Mn3Mo (Immm)

This crystal was built from Ti3Mo (Immm; itself a constructed crystal) by replacing Ti by Zr, then replacing Zr by Mn.

Structure relaxed by r2SCAN in our DFT code. Relaxed separately: PBEsol (our DFT code) and the machine-learned potential SevenNet-0.

Computing times, on virtual CPUs of a shared AMD EPYC server
Method | k-points | One run
r2SCAN (our DFT code) | 11×11×11 | 1.7 min on 1 CPU
PBEsol (our DFT code) | 11×11×11 | 63 s on 1 CPU
revTPSS (VASP) | 11×11×11 | not given
OFR2 (VASP) | 11×11×11 | not given
SevenNet-0 | n/a | under 1 s on 1 CPU
One run is the wall time to compute the 4-atom cell from scratch, at fixed geometry with those k-points, plus any analysis of its bands, orbitals and charges, which differs between methods.

r2SCAN tends to overstate a metal's moments. The formation energy's elemental references include antiferromagnetic fcc Mn. Bulk Mn3Mo was computed with parallel spins. At its relaxed geometry under PBEsol, one antiparallel start ends about 20 meV per magnetic atom higher, and no other order was tried. That test may not hold for r2SCAN, which finds much larger moments.

The crystal is orthorhombic (Immm). Its primitive cell in JSON:
{"lattice_angstrom": [[-3.217, 0.0, 0.0], [0.0, 4.1899, 0.0], [1.6085, -2.095, -4.2655]], "species": ["Mn", "Mn", "Mn", "Mo"], "fractional": [[0.0, 0.0, 0.0], [0.2372, 0.7372, 0.4745], [0.7628, 0.2628, 0.5255], [0.5, 0.5, 0.0]]}

Formation energy (eV/atom): PBEsol gives 0.119, SevenNet-0 gives −0.018
Spin moment per atom (μB): PBEsol gives 0.81
Volume per atom (Å³): PBEsol gives 11.93, SevenNet-0 gives 12.18
Bulk modulus (GPa): PBEsol gives 249, SevenNet-0 gives 241

All-electron LDA in the program FLEUR disagrees on the spin moment per atom, giving 1.09 μB. The hybrid HSE03 in our DFT code has no result, as its electronic state failed the program's own checks. The hybrid HSE06 in our DFT code has no result, as its electronic state failed the program's own checks.

At 0 K, r2SCAN finds no imaginary vibration at the zone centre. In r2SCAN it is unstable against its elements.